Relaxed surfaces of Hf3ScAlMoN6 (C2)

Miller indices refer to the conventional cell with roughly a = 5.4 Å, b = 9.4 Å, c = 5.4 Å, beta = 109.3°. A slab's termination, or an adsorbate's site, needn't be the most stable one. Unless it was free, the lattice is the bulk crystal's, which may come from another functional.

A (10-1) slab (5 Al, 15 Hf, 5 Mo, 30 N and 5 Sc atoms), relaxed in r2SCAN:
60
Lattice="6.284 0 0 0 9.3673 0 0 0 23.9401" pbc="T T F"
N 1.505 1.655 7.522
N 4.871 1.708 7.497
N 4.773 4.605 7.481
N 4.752 7.781 7.505
Hf 0.033 0.02 7.608
N 1.568 4.647 7.593
Sc 6.237 6.209 7.603
Hf 3.157 3.034 7.652
Al 6.229 3.142 7.722
Hf 3.139 6.294 7.655
N 1.599 7.813 7.655
Mo 3.271 0.085 7.788
N 6.246 3.075 9.697
N 2.997 6.335 9.713
N 0.103 6.384 9.747
N 0.055 9.292 9.681
Sc 1.54 1.51 9.781
Hf 4.644 1.491 9.752
N 3.108 3.129 9.777
Hf 1.448 4.674 9.791
Mo 4.729 4.781 9.812
Al 1.521 7.809 9.767
Hf 4.692 7.784 9.791
N 2.996 9.25 9.861
N 1.554 4.579 11.907
N 1.464 7.766 11.862
Mo 6.171 0.065 11.97
N 1.595 1.699 11.979
N 4.462 1.699 11.961
Al 3.029 3.126 11.97
Hf 6.171 3.058 11.97
N 4.504 4.579 12.033
Sc 3.029 6.193 11.97
Hf 6.171 6.218 11.97
Hf 3.029 9.354 11.97
N 4.593 7.766 12.078
Hf 4.609 4.674 14.149
Mo 1.328 4.781 14.129
Hf 1.366 7.784 14.15
N 3.062 9.25 14.079
Hf 1.414 1.491 14.188
Sc 4.517 1.51 14.159
N 2.949 3.129 14.163
N 6.095 3.075 14.243
N 3.061 6.335 14.227
N 5.955 6.384 14.193
Al 4.537 7.809 14.173
N 6.003 9.292 14.259
Mo 2.786 0.085 16.152
Al 6.112 3.142 16.218
Hf 6.025 0.02 16.332
Hf 2.901 3.034 16.288
N 4.49 4.647 16.348
Sc 6.104 6.209 16.337
Hf 2.918 6.294 16.285
N 4.458 7.813 16.285
N 1.186 1.708 16.444
N 4.552 1.655 16.418
N 1.305 7.781 16.435
N 1.284 4.605 16.459

A (131) slab (5 Al, 15 Hf, 5 Mo, 30 N and 5 Sc atoms), relaxed in r2SCAN with the first 12 atoms held:
60
Lattice="7.0371 0 0 2.9016 8.3057 0 0 0 24.1537" pbc="T T F"
N 4.303 5.522 11.929
N 6.883 0.103 12.028
Al 4.957 0.727 12.035
N 2.968 1.428 12.019
Hf 0.774 2.102 12.009
N 5.671 2.73 12.023
Hf 3.585 3.493 12.027
Hf 6.465 4.859 11.974
Sc 2.234 6.252 11.998
N 7.168 7.021 12.021
Mo 4.95 7.676 12.119
N 1.48 4.179 12.225
N 1.429 4.032 7.5
N 7.09 6.807 7.51
N 7.027 0.047 7.594
N 2.623 1.428 7.588
N 5.733 2.706 7.599
N 4.235 5.475 7.625
Sc 5.044 7.642 7.57
Al 7.722 2.009 7.749
Hf 3.533 3.363 7.691
Hf 6.438 4.766 7.688
Hf 9.217 6.251 7.671
Mo 4.841 0.618 7.856
Hf 2.89 1.309 9.789
N 0.73 2.017 9.751
Sc 5.7 2.736 9.814
N 3.571 3.528 9.774
Mo 8.41 4.181 9.828
N 6.197 4.893 9.776
Al 4.293 5.555 9.797
N 2.329 6.216 9.759
Hf 7.112 6.93 9.805
N 4.984 7.498 9.751
Hf 0.019 0 9.856
N 4.954 0.684 10.056
N 2.222 6.163 14.116
Hf 0.077 0.001 14.234
N 4.98 0.757 14.176
Sc 2.918 1.437 14.199
N 0.802 2.217 14.249
N 6.566 4.932 14.239
Hf 4.366 5.604 14.224
Mo 5.648 2.924 14.302
N 3.448 3.587 14.252
Al 1.49 4.239 14.261
Hf 7.224 6.96 14.274
N 5.083 7.691 14.391
Mo 9.237 6.476 16.216
Hf 0.779 2.19 16.348
Hf 3.661 3.611 16.339
N 1.522 4.239 16.294
Al 5.072 7.666 16.332
Hf 5.037 0.753 16.357
Sc 6.5 4.986 16.44
N 4.358 5.749 16.441
N 0.2 0.127 16.515
N 2.911 1.511 16.461
N 7.003 7.125 16.51
N 5.731 2.876 16.662
